Relaxed structures from a DFT study of Cr on Ga's site in Ga2O3 (C2/m); on the Ga site with 6 O at a mean 2.00 Å

They can include metastable forms, forms that only their symmetry keeps from distorting, and reference structures, such as a clean host or a free molecule. Many lattices were held, and may come from another functional. Learned potentials proposed many of the starting structures, and made any amorphous part.

A supercell with the defect (1 Cr, 67 Ga and 102 O atoms, charge +1, net moment 2 μB), relaxed in HSE06:
170
Lattice="-3.3507 -4.5598 -11.2842 -1.3888 -12.1593 5.641 -10.8679 6.0797 -5.6454" pbc="T T T"
Ga -13.527 -1.514 -15.258
Ga -13.52 1.523 -15.264
O -13.06 -4.558 -13.495
O -13.066 -1.517 -13.486
O -13.07 1.524 -13.487
Ga -10.181 -3.041 -12.95
Ga -10.178 0.001 -12.945
O -9.192 -4.561 -12.665
O -9.193 -1.523 -12.657
Ga -13.403 -6.078 -12.33
Ga -13.411 -3.039 -12.332
Ga -13.41 0.005 -12.331
O -11.512 -6.074 -11.653
O -5.386 -4.559 -11.649
O -11.517 -3.04 -11.646
O -11.516 0.002 -11.641
O -13.567 -7.594 -10.925
O -7.44 -6.081 -10.929
O -13.568 -4.553 -10.92
O -7.441 -3.039 -10.928
O -13.576 -1.518 -10.917
Ga -11.684 -10.635 -10.235
Ga -11.677 -7.598 -10.24
Ga -5.553 -6.076 -10.238
Ga -11.676 -4.558 -10.242
Ga -5.548 -3.04 -10.247
Ga -11.691 -1.519 -10.25
Ga -11.677 1.519 -10.237
O -9.764 -7.598 -9.919
O -3.643 -6.075 -9.907
O -9.76 -4.553 -9.899
O -9.78 -1.521 -9.91
O -9.759 1.511 -9.888
Ga -8.782 -3.031 -9.65
Ga -8.783 -0.013 -9.653
Ga -8.782 -9.122 -9.63
Ga -8.775 -6.081 -9.63
O -12.027 -12.156 -9.076
O -12.02 -9.115 -9.079
O -5.893 -7.596 -9.08
O -12.013 -6.073 -9.082
O -5.909 -4.551 -9.078
O -12.002 -3.029 -9.07
O -5.909 -1.52 -9.086
O -12.001 -0.012 -9.067
O -12.012 3.034 -9.078
O -8.327 -12.162 -7.856
O -8.322 -9.12 -7.856
O -8.318 -6.069 -7.853
O -8.361 -2.96 -7.836
O -8.364 -0.087 -7.832
Ga -5.432 -13.679 -7.305
Ga -5.438 -10.638 -7.304
Ga -11.561 -9.119 -7.306
Ga -5.44 -7.597 -7.305
Ga -11.559 -6.083 -7.309
Ga -5.435 -4.557 -7.309
Ga -11.571 -3.059 -7.302
Ga -5.435 -1.52 -7.322
Ga -11.573 0.016 -7.298
Ga -11.56 3.042 -7.305
O -4.445 -12.157 -7.02
O -10.578 -10.641 -7.008
O -4.451 -9.117 -7.016
O -10.57 -7.599 -7.018
O -4.455 -6.076 -7.01
O -10.562 -4.557 -7.022
O -4.457 -3.033 -7.005
O -10.515 -1.522 -6.98
O -10.563 1.515 -7.018
O -10.571 4.558 -7.013
Ga -8.663 -13.683 -6.706
Ga -8.665 -10.639 -6.701
Ga -8.661 -7.603 -6.698
Ga -8.665 -4.576 -6.682
Ga -2.534 -3.036 -6.686
Cr -8.693 -1.515 -6.683
Ga -8.669 1.542 -6.67
O -6.776 -13.681 -6.012
O -6.779 -10.643 -6.008
O -12.898 -9.122 -6.004
O -6.781 -7.594 -6.008
O -12.897 -6.075 -6.011
O -6.792 -4.533 -6.018
O -6.841 -1.518 -6.048
O -6.792 1.493 -6.016
O -8.83 -12.166 -5.285
O -8.83 -9.121 -5.285
O -8.83 -6.069 -5.282
O -2.7 -4.562 -5.271
O -8.845 -2.994 -5.317
O -2.695 -1.52 -5.278
O -8.847 -0.037 -5.313
O -8.833 3.031 -5.273
Ga -6.938 -12.162 -4.606
Ga -6.949 -9.126 -4.595
Ga -13.062 -7.603 -4.597
Ga -6.948 -6.09 -4.592
Ga -6.935 -3.052 -4.59
Ga -6.934 0.01 -4.589
Ga -6.946 3.05 -4.588
O -5.03 -15.196 -4.266
O -5.032 -12.16 -4.268
O -5.04 -9.123 -4.269
O -11.15 -7.603 -4.27
O -5.041 -6.076 -4.274
O -11.147 -4.556 -4.285
O -5.032 -3.036 -4.282
O -11.16 -1.518 -4.294
O -5.03 -0.006 -4.282
O -11.153 1.521 -4.282
Ga -4.038 -13.678 -3.981
Ga -4.045 -10.639 -3.981
Ga -10.162 -9.121 -3.983
Ga -4.056 -7.599 -3.981
Ga -10.169 -6.081 -3.979
Ga -4.045 -4.56 -3.982
Ga -10.179 -3.034 -3.978
Ga -4.034 -1.522 -3.983
Ga -10.183 -0.001 -3.975
O -7.28 -1.52 -3.458
O -7.304 -10.652 -3.435
O -7.293 -7.605 -3.437
O -7.3 -4.557 -3.446
O -7.297 1.517 -3.443
O -3.585 -13.678 -2.205
O -3.587 -10.638 -2.207
O -9.709 -9.131 -2.205
O -3.592 -7.6 -2.209
O -9.709 -6.079 -2.208
O -3.584 -4.564 -2.21
O -9.706 -3.035 -2.213
O -3.583 -1.524 -2.211
O -3.587 1.514 -2.213
Ga -6.825 -10.642 -1.666
Ga -6.832 -7.602 -1.663
Ga -6.833 -4.56 -1.667
Ga -6.827 -1.522 -1.673
O -5.846 -12.165 -1.366
O -5.845 -9.123 -1.372
O -5.845 -6.08 -1.382
O -11.961 -4.559 -1.378
O -5.839 -3.042 -1.39
Ga -3.931 -9.119 -1.051
Ga -3.934 -6.081 -1.052
Ga -3.925 -3.044 -1.053
Ga -3.925 -0.005 -1.056
Ga -3.922 -12.159 -1.049
Ga -10.052 -7.594 -1.05
Ga -10.052 -4.557 -1.049
O -2.028 -9.11 -0.368
O -8.17 -7.607 -0.362
O -2.03 -6.092 -0.367
O -8.167 -4.557 -0.366
O -2.033 -3.046 -0.366
O -4.086 -10.638 0.36
O -4.094 -7.602 0.361
O -10.219 -6.079 0.363
O -4.088 -4.566 0.357
Ga -2.199 -10.644 1.05
Ga -2.204 -4.555 1.05
Ga -2.214 -7.6 1.054
O -6.426 -9.127 1.368
O -6.422 -6.081 1.367
Ga -5.429 -10.643 1.653
Ga -5.439 -7.603 1.655
O -2.532 -12.162 2.205
O -2.535 -9.122 2.203
O -2.538 -6.077 2.204
Ga -2.08 -12.159 3.981
